Relaxed structures from a DFT study of gaseous Ru(Me-amd)2; name: bis(N,N'-dimethylacetamidinato)ruthenium

They can include metastable forms and fragments. An ion may have rearranged or come apart. Learned potentials proposed many of the starting structures.

The neutral form of Ru(Me-amd)2 (8 C, 18 H, 4 N and 1 Ru atoms, triplet), relaxed in ωB97X-D3(BJ):
31
pbc="F F F"
Ru 0.004 -0.001 0.004
C -0.368 0.92 -3.125
N 0.18 0.994 -1.792
C 1.473 1.212 -1.563
C 2.478 1.503 -2.644
N 1.75 1.06 -0.271
C 3.094 1.077 0.258
H -0.249 1.871 -3.675
H 0.088 0.116 -3.735
H -1.445 0.712 -3.055
H 2.687 0.582 -3.211
H 3.422 1.88 -2.232
H 2.075 2.243 -3.351
H 3.591 2.051 0.099
H 3.738 0.288 -0.173
H 3.046 0.908 1.343
C 0.397 -0.929 3.127
N -0.171 -0.996 1.801
C -1.464 -1.212 1.572
C -2.501 -1.502 2.622
N -1.74 -1.062 0.278
C -3.092 -1.068 -0.229
H -0.048 -0.129 3.748
H 0.294 -1.885 3.672
H 1.472 -0.718 3.037
H -2.045 -1.819 3.569
H -3.188 -2.288 2.275
H -3.1 -0.597 2.809
H -3.721 -0.271 0.211
H -3.063 -0.905 -1.316
H -3.597 -2.035 -0.053

The cation of Ru(Me-amd)2 (8 C, 18 H, 4 N and 1 Ru atoms, charge +1, doublet), relaxed in ωB97X-D3(BJ):
31
pbc="F F F"
Ru 0.967 -0.386 0.274
C -0.682 -0.281 -2.305
N 0.445 0.099 -1.479
C 1.108 1.304 -1.536
C 1.092 2.186 -2.741
N 1.699 1.46 -0.39
C 2.603 2.52 0.002
H -0.43 -0.184 -3.373
H -0.925 -1.333 -2.107
H -1.573 0.334 -2.092
H 1.713 3.078 -2.605
H 0.059 2.502 -2.954
H 1.457 1.626 -3.615
H 2.639 3.332 -0.737
H 3.621 2.12 0.134
H 2.278 2.939 0.966
C -0.032 -3.549 0.722
N -0.078 -2.108 0.848
C -0.861 -1.402 1.608
C -1.991 -1.826 2.487
N -0.462 -0.091 1.478
C -1.285 1.068 1.751
H -0.869 -4.04 1.238
H -0.07 -3.823 -0.343
H 0.912 -3.935 1.136
H -2.12 -2.915 2.494
H -2.926 -1.361 2.139
H -1.809 -1.482 3.516
H -1.684 1.028 2.777
H -0.665 1.97 1.663
H -2.129 1.15 1.045

The anion of Ru(Me-amd)2 (8 C, 18 H, 4 N and 1 Ru atoms, charge -1, doublet), relaxed in ωB97X-D3(BJ):
31
pbc="F F F"
Ru 0.007 -0.008 0
C -2.713 -1.525 -1.273
N -1.685 -1.218 -0.324
C -1.684 -1.704 0.909
C -2.75 -2.632 1.45
N -0.644 -1.236 1.582
C -0.401 -1.513 2.967
H -3.732 -1.239 -0.93
H -2.756 -2.603 -1.546
H -2.52 -0.967 -2.203
H -2.473 -3.043 2.431
H -3.708 -2.094 1.562
H -2.926 -3.47 0.756
H 0.585 -1.105 3.241
H -1.143 -1.041 3.648
H -0.378 -2.598 3.208
C 0.422 1.556 -2.951
N 0.658 1.225 -1.576
C 1.694 1.696 -0.898
C 2.725 2.64 -1.479
N 1.698 1.2 0.329
C 2.721 1.477 1.296
H -0.484 1.032 -3.294
H 0.252 2.642 -3.122
H 1.249 1.248 -3.628
H 3.333 2.124 -2.243
H 2.235 3.494 -1.975
H 3.403 3.027 -0.706
H 2.836 2.559 1.525
H 2.457 0.978 2.241
H 3.724 1.096 1.002
